Relaxed point defects in Na2PSe3 (P21/c)

Each is one defect in a periodic cell, named by the atoms that it adds and removes. Nearby atoms may have rearranged, and its site needn't be the most stable one. Unless it was free, the lattice is the bulk crystal's, which may come from another functional.

One P vacancy (Na24P11Se36, charge +1), loosely relaxed in r2SCAN+rVV10:
71
Lattice="9.7173 0 -6.7111 0 -12.8404 0 -11.6669 0 -6.9636" pbc="T T T"
Na -2.087 -4.272 -13.387
P -2.499 -0.862 -13.189
Se -0.669 -10.753 -12.358
Se -4.107 -8.269 -11.975
Se -4.159 -0.066 -12.002
Se -1.042 -1.855 -11.886
Se -0.992 -6.48 -11.843
Se -4.432 -4.243 -11.546
P -2.678 -7.243 -10.675
Na -3.004 -10.689 -10.518
Na 0.64 -8.427 -10.459
Na -6.506 -8.268 -10.406
Na 0.075 -4.438 -10.12
Na 3.621 -2.147 -9.867
Na -3.339 -1.983 -9.942
P 3.365 -5.604 -9.79
P -3.778 -5.417 -9.825
Se -1.96 -8.407 -8.954
Se 5.216 -8.536 -8.87
Se -5.526 -10.904 -8.733
Se 1.667 -6.406 -8.671
Se -5.51 -6.143 -8.696
Se 1.747 -10.95 -8.54
Se 4.747 -4.562 -8.453
Se -2.322 -4.443 -8.502
Se 4.835 -12.801 -8.336
Se -2.233 -12.556 -8.321
Se -5.762 -2.073 -8.097
Se 1.232 -2.022 -8.088
Na -4.426 -8.367 -7.293
P 3.152 -11.976 -7.2
Se -4.054 -11.737 -7.134
Na 2.821 -8.535 -7.054
Na -7.849 -10.855 -7.038
Na -0.493 -10.754 -6.867
Na -8.451 -2.014 -6.863
Na 6.454 -10.878 -6.802
Na -1.31 -1.976 -6.69
Na -4.626 -4.365 -6.55
Na 2.299 -4.378 -6.6
Na 5.877 -1.967 -6.53
P -5.197 -0.947 -6.353
P 1.992 -0.912 -6.355
Se 3.843 -10.818 -5.482
Se -6.558 -8.517 -5.219
Se -6.863 -0.116 -5.236
Se 0.341 -0.099 -5.16
Se 0.393 -8.325 -5.122
Se -3.496 -6.658 -5.073
Se 3.4 -1.977 -5.068
Se 3.5 -6.533 -5.042
Se -3.669 -1.765 -5.042
Se -7.025 -4.455 -4.816
Se 0.001 -4.361 -4.68
P -5.191 -7.407 -3.903
P 1.848 -7.302 -3.83
Na -5.67 -10.818 -3.596
Na 1.515 -10.747 -3.617
Na 4.546 -4.402 -3.414
Na -1.86 -8.352 -3.339
Na -2.572 -4.503 -3.319
Na 1.055 -2.08 -3.111
P 0.745 -5.489 -2.957
Se 2.569 -8.444 -2.11
Se -0.874 -10.876 -1.691
Se -0.905 -6.237 -1.728
Se 2.224 -4.476 -1.698
Se 2.22 -12.72 -1.576
Se -1.272 -2.017 -1.226
P 0.561 -11.914 -0.397
Na 0.228 -8.455 -0.214

One P vacancy (Na24P11Se36, charge -1), loosely relaxed in r2SCAN+rVV10:
71
Lattice="9.7173 0 -6.7111 0 -12.8404 0 -11.6669 0 -6.9636" pbc="T T T"
P -2.516 -0.823 -13.175
Se -0.488 -10.752 -12.444
Se -4.007 -8.16 -12.146
Se -4.081 -12.756 -11.913
Se -0.93 -6.331 -11.947
Se -1.174 -1.931 -11.879
Se -4.594 -4.297 -11.616
P -2.612 -7.137 -10.802
Na -2.871 -10.465 -10.679
Na 0.65 -8.354 -10.55
Na -6.355 -8.442 -10.433
Na 0.114 -4.481 -9.993
Na -7.085 -4.358 -10.026
P -3.798 -5.41 -9.901
Na -3.782 -1.986 -9.894
Na 3.745 -2.3 -9.849
P 3.356 -5.735 -9.744
Se -1.896 -8.272 -9.078
Se 5.259 -8.742 -9.023
Se -5.226 -10.921 -8.877
Se -5.391 -6.328 -8.723
Se 1.831 -10.914 -8.579
Se 1.667 -6.523 -8.585
Se -2.402 -4.315 -8.612
Se 4.767 -4.748 -8.39
Se 4.852 -0.026 -8.304
Se -6.029 -2.269 -8.063
Se 1.209 -2.061 -8.08
Se -3.177 -11.729 -7.968
P -11.065 -11.909 -7.378
P 3.157 -11.994 -7.228
Na -4.248 -8.6 -7.227
Na -7.469 -11.365 -7.043
Na 3.007 -8.525 -7.028
Na -0.45 -10.481 -6.95
Na 6.444 -10.898 -6.845
Na -8.539 -2.104 -6.795
Na -1.515 -1.746 -6.749
Na -4.767 -4.384 -6.598
Na 2.343 -4.39 -6.573
Na 9.407 -4.263 -6.524
P 1.946 -0.899 -6.378
Na 5.844 -1.856 -6.318
P -5.239 -0.931 -6.344
Se -3.023 -10.837 -5.774
Se 3.853 -10.868 -5.471
Se 0.253 -12.832 -5.315
Se -6.617 -8.563 -5.282
Se 0.536 -8.322 -5.147
Se -3.586 -6.63 -5.111
Se -3.737 -2.153 -5.068
Se 3.289 -1.959 -5.017
Se -7.033 -0.486 -5.025
Se 3.623 -6.454 -4.949
Se -0.018 -4.41 -4.753
Se -7.068 -4.561 -4.725
P -5.223 -7.509 -3.959
Na -5.503 -11.111 -3.915
P 1.94 -7.276 -3.825
Na 1.504 -10.752 -3.626
Na -1.892 -8.448 -3.648
Na -2.671 -4.416 -3.456
Na 0.861 -2.036 -3.192
P 0.707 -5.514 -3.011
Se 2.649 -8.45 -2.123
Se -0.967 -6.326 -1.86
Se -0.841 -10.831 -1.668
Se 2.07 -4.404 -1.71
Se 2.187 -12.804 -1.629
Se -1.421 -1.901 -1.209
Na 0.334 -8.418 -0.286

One P vacancy (Na24P11Se36, charge -3), relaxed in r2SCAN+rVV10:
71
Lattice="9.7173 0 -6.7111 0 -12.8404 0 -11.6669 0 -6.9636" pbc="T T T"
Na -2.016 -4.365 -13.348
P -2.485 -0.947 -13.197
Se -0.548 -10.912 -12.361
Se -3.977 -8.305 -12.144
Se -4.139 -0.138 -12.008
Se -1.054 -1.981 -11.877
Se -0.825 -6.569 -11.799
Se -4.46 -4.494 -11.562
P -2.574 -7.384 -10.756
Na -3.273 -10.728 -10.483
Na 0.774 -8.554 -10.236
Na -6.983 -4.53 -10.058
Na 3.552 -1.92 -10.125
Na 0.016 -4.428 -10.007
Na -3.614 -2.189 -9.991
Se -6.039 -11.038 -9.824
P -3.729 -5.637 -9.841
P 3.243 -5.487 -9.683
Se -1.943 -8.595 -9.032
Se 1.393 -11.133 -8.895
Se 5.069 -8.321 -8.68
Se -5.354 -6.541 -8.679
Se 4.651 -12.66 -8.499
Se 1.608 -6.357 -8.507
Se -2.38 -4.568 -8.495
Se 4.583 -4.32 -8.407
Se 1.141 -2.073 -8.189
Se -5.976 -2.387 -8.124
Se -3.268 -0.087 -8.091
Na -7.671 -10.822 -7.524
P 2.914 -11.771 -7.386
Na -1.018 -11.11 -7.22
Na -11.312 -8.565 -7.2
Na 6.347 -10.974 -6.868
Na 2.761 -8.719 -6.849
Na -3.916 -8.542 -6.814
Na -1.393 -1.858 -6.799
P -4.78 -1.054 -6.798
Na 5.748 -1.724 -6.697
Na -4.862 -4.535 -6.581
Na -8.3 -1.672 -6.609
Na 2.217 -4.279 -6.516
P 1.921 -0.803 -6.531
Se -6.269 -12.637 -5.74
Se 0.241 -0.008 -5.34
Se -2.594 -10.362 -5.17
Se -6.562 -8.321 -5.158
Se -3.727 -2.206 -5.229
Se 3.324 -1.894 -5.218
Se 3.558 -6.369 -4.972
Se 4.267 -10.838 -4.881
Se 0.487 -8.363 -4.942
Se -3.568 -6.353 -4.825
Se -7.207 -4.399 -4.744
Se -0.111 -4.368 -4.638
Na -5.038 -10.701 -3.924
P -5.261 -7.244 -3.767
P 1.927 -7.222 -3.766
Na 1.596 -10.758 -3.669
Na 5.185 -8.362 -3.638
Na -1.979 -8.375 -3.424
Na 0.971 -1.985 -3.294
Na -2.583 -4.354 -3.049
P 0.753 -5.455 -2.936
Se 2.683 -8.225 -1.977
Se -0.854 -10.979 -1.727
Se -0.856 -6.293 -1.689
Se 2.155 -4.274 -1.73
Se 2.196 -12.817 -1.627
Se -1.267 -2.118 -1.231
P 0.577 -11.989 -0.408

One P vacancy (Na24P11Se36, charge -5), loosely relaxed in r2SCAN+rVV10:
71
Lattice="9.7173 0 -6.7111 0 -12.8404 0 -11.6669 0 -6.9636" pbc="T T T"
Na -2.248 -4.347 -13.464
Se -0.845 -10.805 -12.469
Se -1.153 -2.031 -12.101
Se -0.956 -6.511 -11.916
Se -4.533 -4.334 -11.532
P -2.687 -7.322 -10.816
Na -6.479 -8.443 -10.441
Na 0.622 -8.491 -10.32
Na -3.407 -11.014 -10.192
Na -0.03 -4.364 -10.119
Na 3.725 -2.042 -10
P -3.792 -5.552 -9.853
Na -7.007 -4.377 -9.933
Na -3.61 -1.879 -9.821
P 3.274 -5.546 -9.704
Se -2.024 -8.575 -9.159
Se -5.926 -10.686 -8.984
Se -1.822 -0.007 -8.961
Se 5.165 -8.33 -8.708
Se -5.379 -6.449 -8.67
Se -2.384 -4.505 -8.56
Se 1.59 -6.328 -8.53
Se 4.886 -12.75 -8.36
Se 1.826 -10.829 -8.429
Se 4.705 -4.481 -8.419
Se -6.004 -2.253 -8.076
Se 1.417 -2.018 -8.029
P 3.243 -11.906 -7.176
Na -0.885 -11.08 -7.144
Na -4.248 -9.407 -7.084
Na -7.776 -11.025 -7.033
Na 6.559 -10.828 -6.93
Na 2.841 -8.51 -6.884
Na -1.482 -1.473 -6.753
Na -8.382 -1.776 -6.694
Na -4.782 -4.379 -6.638
Na 5.786 -2.031 -6.648
P -4.96 -0.767 -6.59
Na 2.363 -4.279 -6.493
P 9.087 -0.938 -6.367
P 2.11 -0.867 -6.32
Se 4.059 -10.885 -5.389
Se 0.445 -12.821 -5.214
Se 7.537 -8.197 -5.244
Se -3.732 -2.151 -5.152
Se 7.404 -0.152 -5.213
Se -6.7 -0.109 -5.22
Se -2.661 -10.657 -5.055
Se -6.628 -8.475 -5.076
Se 0.499 -8.314 -5.068
Se -3.657 -6.518 -5.018
Se 3.486 -1.947 -4.968
Se 3.578 -6.369 -4.899
Se -7.153 -4.42 -4.728
Se -0.038 -4.31 -4.742
Na -5.165 -10.874 -3.849
P -5.264 -7.333 -3.809
P 1.865 -7.203 -3.792
Na 1.669 -10.693 -3.609
Na -1.989 -8.437 -3.587
Na -2.672 -4.299 -3.444
Na 0.971 -1.99 -3.204
P 0.69 -5.429 -3.007
Se -0.914 -11.021 -1.992
Se 2.574 -8.282 -2.045
Se -1.003 -6.253 -1.873
Se 2.056 -4.33 -1.697
Se 2.197 -12.778 -1.609
Se -1.404 -2.081 -1.388
P 0.475 -11.961 -0.532
Na 0.174 -8.52 -0.369

One P vacancy (Na24P11Se36, charge -4, atomic moments summing to 0.6 μB), loosely relaxed in r2SCAN+rVV10:
71
Lattice="9.7173 0 -6.7111 0 -12.8404 0 -11.6669 0 -6.9636" pbc="T T T"
Na -2.036 -4.391 -13.374
P -2.504 -0.949 -13.235
Se -0.649 -10.85 -12.408
Se -4.044 -8.313 -12.104
Se -4.18 -0.157 -12.076
Se -1.058 -1.978 -11.934
Se -0.88 -6.599 -11.812
Se -4.44 -4.412 -11.59
P -2.631 -7.377 -10.724
Na -3.224 -10.838 -10.457
Na -6.504 -8.349 -10.511
Na 0.701 -8.534 -10.184
Na 3.623 -1.812 -10.167
Na -6.969 -4.374 -10.069
Na 0.003 -4.433 -10.068
P -3.768 -5.584 -9.855
Na -3.599 -2.063 -9.935
P 3.268 -5.465 -9.755
Se -6.014 -10.952 -9.643
Se -2.035 -8.569 -8.992
Se 5.115 -8.237 -8.702
Se -5.391 -6.44 -8.693
Se 1.57 -10.941 -8.612
Se 1.639 -6.311 -8.541
Se -2.381 -4.513 -8.542
Se 4.646 -4.299 -8.513
Se 4.726 -12.674 -8.371
Se -2.884 -12.745 -8.284
Se -5.975 -2.26 -8.14
Se 1.253 -2.019 -8.136
Na -7.829 -10.805 -7.446
P 3.061 -11.782 -7.176
Na -0.938 -11.028 -7.05
Na -4.336 -10.192 -7.059
Na 2.815 -8.663 -6.867
Na 6.392 -10.908 -6.843
Na -1.371 -1.758 -6.825
P -4.756 -0.884 -6.79
Na 5.787 -1.852 -6.693
Na -4.836 -4.421 -6.635
Na 2.331 -4.286 -6.562
Na -8.252 -1.578 -6.575
P 1.999 -0.816 -6.431
Se -6.387 -12.521 -5.615
Se 0.301 -0.028 -5.263
Se -3.706 -2.139 -5.234
Se -6.617 -8.423 -5.098
Se 3.401 -1.946 -5.14
Se 0.5 -8.367 -4.997
Se -3.631 -6.452 -5.015
Se -2.571 -10.587 -4.906
Se 3.572 -6.379 -4.944
Se 4.309 -10.898 -4.78
Se -7.207 -4.348 -4.785
Se -0.041 -4.341 -4.723
P -5.265 -7.255 -3.839
P 1.902 -7.22 -3.78
Na -5.135 -10.692 -3.724
Na 1.598 -10.748 -3.653
Na -2.009 -8.322 -3.555
Na -2.636 -4.328 -3.374
Na 0.994 -2.018 -3.259
P 0.739 -5.436 -2.99
Se 2.593 -8.258 -1.99
Se -0.892 -11.029 -1.81
Se -0.93 -6.238 -1.801
Se 2.135 -4.302 -1.737
Se 2.179 -12.815 -1.62
Se -1.272 -2.149 -1.253
P 0.525 -11.98 -0.446
Na 0.2 -8.552 -0.292

One Se vacancy (Na24P12Se35, charge +2), relaxed in r2SCAN+rVV10:
71
Lattice="9.7173 0 -6.7111 0 -12.8404 0 -11.6669 0 -6.9636" pbc="T T T"
Na -2.01 -4.473 -13.316
P -2.543 -0.834 -12.988
Se -3.918 -8.466 -12.064
Se -0.857 -6.612 -11.751
Se -4.464 -4.435 -11.666
Se -1.119 -1.815 -11.744
P -2.61 -7.374 -10.674
Na -6.427 -8.447 -10.577
Na -3.183 -10.754 -10.39
Na 0.69 -8.383 -10.01
Na 3.574 -2.078 -9.972
P -3.804 -5.572 -9.899
Na 0.011 -4.557 -9.886
Na -3.627 -2.146 -9.938
P 3.319 -5.501 -9.758
Se 5.207 -8.434 -8.978
Se -2.008 -8.516 -8.912
Se -5.52 -6.37 -8.814
Se -5.516 -10.947 -8.668
Se 4.831 -4.456 -8.561
Se -2.392 -12.775 -8.473
Se 4.799 -12.715 -8.471
Se -2.482 -4.498 -8.528
Se -9.411 -12.76 -8.394
Se 1.71 -10.873 -8.411
Se 1.752 -6.285 -8.449
Se -6.015 -1.984 -8.222
Se 1.305 -2.03 -8.01
P -4.079 -11.95 -7.335
P 3.186 -11.939 -7.202
Na -4.46 -8.527 -7.188
Na 6.413 -10.81 -7.015
Na -7.751 -10.685 -6.967
Na 2.932 -8.502 -6.987
Na 5.815 -2.029 -6.888
Na -0.72 -10.98 -6.845
Na -4.968 -4.34 -6.724
Na -8.448 -2.135 -6.672
Na -1.306 -1.902 -6.626
Na 2.525 -4.29 -6.525
P -5.238 -0.881 -6.49
P 2.087 -0.897 -6.318
Se -3.382 -10.798 -5.62
Se 3.99 -10.843 -5.478
Se -6.893 -0.066 -5.295
Se -6.827 -8.311 -5.185
Se -3.726 -6.507 -5.239
Se -3.836 -1.962 -5.211
Se 0.529 -8.381 -5.069
Se 3.625 -1.895 -5.103
Se 0.453 -0.13 -5.061
Se 7.322 -0.107 -5.13
Se 3.583 -6.5 -4.953
Se -7.241 -4.392 -4.741
Se 0.154 -4.32 -4.682
P -5.314 -7.3 -3.958
Na -1.996 -8.206 -3.751
P 1.922 -7.298 -3.782
Na -5.69 -10.715 -3.741
Na 1.702 -10.722 -3.643
Na -2.578 -4.479 -3.598
Na 4.603 -4.4 -3.278
Na 1.488 -2.186 -3.216
P 0.778 -5.49 -2.947
Se 2.686 -8.422 -2.048
Se -0.974 -6.21 -1.836
Se -0.807 -10.793 -1.741
Se 2.216 -4.517 -1.594
Se -1.012 -1.725 -1.443
P 0.161 -12.552 -1.05
Na 0.311 -8.28 -0.312

One Se vacancy (Na24P12Se35, charge -2), relaxed in r2SCAN+rVV10:
71
Lattice="9.7173 0 -6.7111 0 -12.8404 0 -11.6669 0 -6.9636" pbc="T T T"
Na -2.083 -4.27 -13.441
Se -3.981 -8.459 -12.08
Se -0.904 -6.587 -12.002
Se -1.309 -1.81 -11.781
Se -4.486 -4.465 -11.71
P -2.577 -7.353 -10.801
Na -3.173 -10.811 -10.406
Na -6.443 -8.598 -10.442
Na 0.756 -8.322 -10.32
Na -0.016 -4.463 -10.171
Na 3.745 -2.099 -10.057
P -3.775 -5.579 -9.972
Na -3.888 -1.976 -9.801
P 3.285 -5.528 -9.697
Se -1.86 -8.469 -9.07
Se 5.12 -8.456 -8.774
Se -5.408 -6.459 -8.823
Se 1.889 -10.928 -8.69
Se -2.443 -4.47 -8.644
Se 1.59 -6.284 -8.52
Se 4.903 -12.799 -8.393
Se -9.605 -12.662 -8.38
Se -2.323 -12.67 -8.445
Se -5.256 -10.647 -8.422
Se 4.729 -4.495 -8.408
Se -6.423 -2.608 -8.077
Se 1.359 -2.08 -8.106
P 3.204 -11.971 -7.296
P -11.283 -11.764 -7.205
Na -0.474 -10.923 -7.17
Na -7.656 -11.076 -7.131
Na -4.11 -8.357 -7.082
P -3.848 -11.804 -7.002
Na 2.717 -8.512 -7.012
Na 6.4 -10.819 -6.896
Na -1.311 -1.873 -6.759
P -5.212 -1.051 -6.77
Na -4.837 -4.5 -6.674
Na 5.826 -2.062 -6.645
Na -8.645 -1.871 -6.596
Na 2.403 -4.327 -6.478
P 2.063 -0.909 -6.402
P 9.021 -0.79 -6.241
Se -2.657 -10.296 -5.629
Se 3.821 -10.795 -5.544
Se -3.759 -2.138 -5.352
Se -6.733 -0.178 -5.315
Se 0.399 -0.071 -5.263
Se -6.568 -8.415 -5.176
Se 7.276 -0.067 -5.106
Se 0.383 -8.358 -5.046
Se 3.559 -6.569 -4.972
Se 3.466 -1.898 -5.038
Se -3.595 -6.453 -4.92
Se -7.122 -4.438 -4.746
Se 0.038 -4.327 -4.7
Na -5.15 -10.897 -3.989
P -5.263 -7.319 -3.805
P 1.854 -7.307 -3.802
Na 1.427 -10.767 -3.578
Na -2.014 -8.46 -3.451
Na -2.612 -4.211 -3.383
Na 4.638 -4.46 -3.248
Na 1.099 -2.003 -3.104
P 0.734 -5.48 -2.966
Se 2.593 -8.459 -2.073
Se -1.005 -10.939 -1.799
Se -0.981 -6.217 -1.815
Se 2.212 -4.437 -1.712
Se -1.314 -2.035 -1.249
Na 0.121 -8.517 -0.438

One Se vacancy (Na24P12Se35, charge +1, atomic moments summing to 0.6 μB), relaxed in r2SCAN+rVV10:
71
Lattice="9.7173 0 -6.7111 0 -12.8404 0 -11.6669 0 -6.9636" pbc="T T T"
Na -2.001 -4.456 -13.306
Se -3.856 -8.405 -12.06
Se -1.094 -1.715 -11.954
Se -0.815 -6.544 -11.664
Se -4.409 -4.451 -11.592
Na -6.37 -8.396 -10.587
P -2.577 -7.353 -10.628
Na -3.163 -10.814 -10.493
Na -3.513 -2.096 -10.064
Na 0.709 -8.386 -10.002
Na 3.556 -2.084 -9.977
Na 0.037 -4.383 -9.934
P -3.777 -5.572 -9.822
P 3.313 -5.501 -9.748
Se -1.99 -8.575 -8.912
Se 5.155 -8.468 -8.923
Se -5.476 -10.937 -8.657
Se -5.487 -6.383 -8.726
Se -2.361 -12.769 -8.489
Se 4.741 -12.757 -8.453
Se 1.674 -10.884 -8.477
Se 1.703 -6.243 -8.467
Se -2.423 -4.5 -8.479
Se 4.802 -4.443 -8.543
Se -9.394 -12.623 -8.45
Se -5.89 -2.047 -8.229
Se 1.267 -2.028 -8.013
P -4.047 -11.965 -7.341
P 3.13 -11.933 -7.218
Na -11.155 -8.173 -7.195
Na -4.394 -8.539 -7.136
Na 6.378 -10.862 -7.025
Na -7.719 -10.689 -6.96
Na 2.865 -8.481 -7.013
Na -0.736 -10.915 -6.913
Na -8.461 -2.074 -6.862
Na -4.862 -4.356 -6.656
Na 5.745 -2.03 -6.749
Na -1.336 -1.922 -6.649
Na 2.48 -4.271 -6.503
P -5.196 -0.905 -6.495
P 9.043 -0.98 -6.356
P 2.015 -0.872 -6.313
Se -3.361 -10.826 -5.606
Se 3.914 -10.797 -5.519
Se -6.89 -0.106 -5.343
Se -6.794 -8.322 -5.174
Se -3.806 -1.935 -5.16
Se 7.392 -0.094 -5.249
Se 0.52 -8.334 -5.116
Se -3.653 -6.549 -5.131
Se 0.353 -0.072 -5.123
Se 3.611 -6.485 -4.999
Se 3.47 -1.864 -5.016
Se -7.193 -4.404 -4.763
Se 0.111 -4.362 -4.696
P -5.302 -7.313 -3.912
P 1.944 -7.286 -3.831
Na -5.691 -10.759 -3.746
Na 1.627 -10.691 -3.668
Na -1.954 -8.375 -3.616
Na -2.543 -4.477 -3.451
Na 4.634 -4.433 -3.252
Na 1.144 -2.105 -3.117
P 0.791 -5.507 -2.965
Se 2.739 -8.437 -2.129
Se -0.904 -6.302 -1.827
Se 2.228 -4.507 -1.641
Se -0.756 -10.491 -1.472
P 0.132 -12.446 -1.263
Se -1.348 -2.407 -1.192

One interstitial P atom (Na24P13Se36, charge +1), relaxed in r2SCAN+rVV10:
73
Lattice="9.7173 0 -6.7111 0 -12.8404 0 -11.6669 0 -6.9636" pbc="T T T"
Na -1.998 -4.421 -13.364
P -2.486 -0.933 -13.194
Se -0.65 -10.823 -12.416
Se -0.121 -6.582 -12.194
Se -4.201 -8.402 -11.954
Se -4.103 -0.139 -11.955
Se -0.984 -1.934 -11.942
Se -4.417 -4.405 -11.584
P -2.661 -7.291 -10.778
Na -2.979 -10.707 -10.494
Na 0.593 -8.635 -10.277
Na -6.515 -8.289 -10.335
Na -0.018 -4.435 -10.263
Na -3.353 -2.143 -9.977
Na 3.65 -1.885 -9.874
P -3.799 -5.603 -9.84
P 3.381 -5.579 -9.693
Se -1.941 -8.438 -8.99
Se 5.13 -8.552 -8.946
Se 1.63 -6.338 -8.694
Se -5.406 -10.888 -8.635
Se 1.74 -10.938 -8.555
Se -5.539 -6.175 -8.594
Se -2.28 -4.57 -8.589
Se 4.685 -4.379 -8.477
Se -2.308 -12.709 -8.42
Se 4.902 -12.722 -8.269
Se -5.759 -2.063 -8.159
Se 1.271 -2.028 -8.129
P -4.007 -11.91 -7.303
P 3.153 -11.939 -7.201
Na -7.854 -10.956 -7.186
Na -4.236 -8.44 -7.241
Na -0.72 -10.774 -6.972
Na 2.741 -8.536 -7.033
Na -8.424 -1.949 -6.986
Na -4.452 -4.253 -6.698
Na -1.319 -1.991 -6.734
Na 6.504 -10.856 -6.594
Na 2.273 -4.332 -6.537
Na 5.882 -1.923 -6.442
P -5.119 -0.873 -6.442
P 1.986 -0.888 -6.391
P -7.813 -6.279 -6.295
Se -3.354 -10.713 -5.582
Se 3.8 -10.784 -5.47
Se -6.661 -8.168 -5.255
Se -6.855 -0.116 -5.326
Se 0.295 -0.08 -5.264
Se 0.382 -8.312 -5.179
Se 3.365 -1.951 -5.069
Se -3.709 -1.873 -5.089
Se -3.426 -6.489 -5.004
Se 3.513 -6.534 -5.049
Se -6.877 -4.52 -4.933
Se -0.089 -4.432 -4.746
P 1.832 -7.31 -3.879
P -5.091 -7.25 -3.87
Na -5.557 -10.97 -3.685
Na 1.42 -10.745 -3.678
Na -1.865 -8.461 -3.415
Na 4.607 -4.433 -3.376
Na -2.521 -4.362 -3.196
Na 0.93 -2.069 -3.218
P 0.718 -5.51 -3.016
Se 2.502 -8.462 -2.142
Se -0.898 -6.291 -1.751
Se 2.182 -4.388 -1.837
Se 2.158 -12.754 -1.694
Se -0.951 -10.954 -1.682
Se -1.301 -2.113 -1.194
P 0.537 -11.973 -0.445
Na 0.155 -8.517 -0.156

One interstitial P atom (Na24P13Se36, charge +3), relaxed in r2SCAN+rVV10:
73
Lattice="9.7173 0 -6.7111 0 -12.8404 0 -11.6669 0 -6.9636" pbc="T T T"
Na -2.145 -4.441 -13.459
P -2.446 -0.935 -13.251
Se -0.593 -10.873 -12.324
Se -4.081 -0.114 -12.054
Se -3.971 -8.43 -11.994
Se -1.038 -2.055 -11.961
Se -0.925 -6.537 -11.869
Se -4.461 -4.46 -11.552
P -2.571 -7.375 -10.69
Na -2.998 -10.761 -10.453
Na -6.41 -8.427 -10.494
Na 0.741 -8.347 -10.396
Na 0.176 -0.057 -10.24
Na -0.07 -4.461 -10.094
P 3.768 -2.126 -10.093
Na -3.448 -2.181 -10.026
P 3.311 -5.432 -9.872
P -3.749 -5.605 -9.825
Se -1.783 -8.498 -8.966
Se 5.176 -8.267 -8.917
Se 4.7 -3.975 -8.773
Se 1.744 -10.98 -8.668
Se -5.413 -6.451 -8.685
Se -9.319 -12.788 -8.56
Se 1.739 -6.228 -8.63
Se 4.806 -0.201 -8.608
Se -5.288 -10.917 -8.501
Se -2.38 -4.545 -8.471
Se 1.397 -2.106 -8.297
Se -2.305 -0.107 -8.297
Se -5.8 -2.055 -8.153
P 3.161 -12.1 -7.399
P -10.993 -12.009 -7.392
P -3.934 -11.987 -7.187
Na -7.798 -10.764 -7.119
Na -4.107 -8.506 -7.102
Na 2.813 -8.548 -7.117
Na 6.638 -10.984 -6.981
Na -8.461 -2.133 -6.964
Na -0.64 -10.83 -6.93
Na -4.833 -4.435 -6.72
Na -1.262 -2.286 -6.629
Na 2.389 -4.397 -6.495
Na 5.981 -2.014 -6.523
P 2.045 -0.99 -6.478
P -5.211 -0.891 -6.435
Se 4.008 -10.922 -5.798
Se -3.187 -10.924 -5.443
Se -6.607 -8.149 -5.31
Se 0.36 -0.216 -5.345
Se -6.877 -0.098 -5.264
Se 0.504 -8.443 -5.188
Se 3.458 -2.003 -5.182
Se 3.608 -6.624 -5.079
Se -3.483 -6.384 -5.1
Se -3.995 -2 -4.865
Se -7.15 -4.12 -4.778
Se 0.069 -4.465 -4.731
P -5.168 -7.186 -3.99
P 1.938 -7.406 -3.892
Na -5.595 -10.626 -3.788
Na 1.628 -10.865 -3.734
Na -1.913 -8.373 -3.619
Na 4.618 -4.65 -3.271
Na -2.387 -4.495 -3.229
Na 1.138 -2.135 -3.181
P 0.811 -5.612 -3.007
Se 2.672 -8.546 -2.178
Se -0.847 -6.417 -1.823
Se -0.685 -10.933 -1.746
Se 2.225 -4.562 -1.714
Se -1.216 -2.071 -1.293
Na 0.348 -8.527 -0.246

One interstitial P atom (Na24P13Se36, charge -1), relaxed in r2SCAN+rVV10:
73
Lattice="9.7173 0 -6.7111 0 -12.8404 0 -11.6669 0 -6.9636" pbc="T T T"
Na -2.249 -4.261 -13.43
P -2.627 -0.896 -13.202
Se -0.756 -10.851 -12.359
Se -4.013 -8.246 -12.021
Se -0.91 -6.367 -12.024
Se -4.266 -0.077 -12.009
Se -1.185 -1.93 -11.91
Se -4.527 -4.366 -11.471
Na 1.213 -8.074 -10.915
P -2.497 -7.253 -10.796
Na -3.169 -10.664 -10.487
Na -6.515 -8.412 -10.412
Na 0.058 -4.393 -10.117
Na -7.065 -4.703 -10.024
Na -3.519 -2.041 -9.944
P -3.683 -5.531 -9.817
Na 3.621 -2.099 -9.813
P 3.357 -5.486 -9.556
Se -6.177 -11.186 -9.521
Se -1.521 -8.473 -9.256
Se 5.119 -8.426 -8.681
Se 1.712 -10.899 -8.624
Se -5.237 -6.484 -8.608
Se 1.568 -6.3 -8.562
Se -2.294 -4.471 -8.496
Se -2.441 -12.651 -8.414
Se 4.809 -12.738 -8.372
Se 4.648 -4.364 -8.171
Se 1.214 -2.033 -8.078
Se -5.773 -2.049 -8.016
P -4.97 -10.269 -7.919
P 3.097 -11.935 -7.273
Na -7.927 -11.135 -7.152
Na -0.638 -10.853 -7.037
Na 2.689 -8.503 -7.031
Na -3.368 -8.072 -7.007
P -3.89 -11.937 -6.928
Na 6.378 -10.814 -6.835
Na -8.433 -1.977 -6.715
Na -1.358 -1.9 -6.714
Na 5.741 -1.922 -6.553
Na -4.723 -4.406 -6.523
Na 2.197 -4.327 -6.455
P 1.962 -0.871 -6.374
Se -6.112 -9.191 -6.31
P -5.077 -0.94 -6.252
Se 3.77 -10.805 -5.528
Se -2.905 -11.071 -5.186
Se 0.29 -0.034 -5.237
Se -6.787 -0.143 -5.149
Se 0.323 -8.379 -5.027
Se 3.431 -6.519 -4.97
Se -3.664 -2.042 -4.989
Se 3.324 -1.924 -5.026
Se -3.645 -6.411 -4.766
Se -7.053 -4.389 -4.65
Se -0.168 -4.401 -4.649
P 1.766 -7.301 -3.776
Na -5.489 -10.686 -3.734
P -5.417 -7.305 -3.729
Na 1.52 -10.758 -3.584
Na -2.082 -8.387 -3.383
Na 0.901 -2.081 -3.202
Na -2.681 -4.388 -3.052
P 0.635 -5.504 -2.935
Se 2.528 -8.38 -2.048
Se -0.928 -10.916 -1.709
Se -0.982 -6.307 -1.703
Se 2.077 -4.388 -1.711
Se 2.076 -0.028 -1.589
Se -1.411 -2.019 -1.263
P 0.464 -11.981 -0.402
Na 0.215 -8.526 -0.245
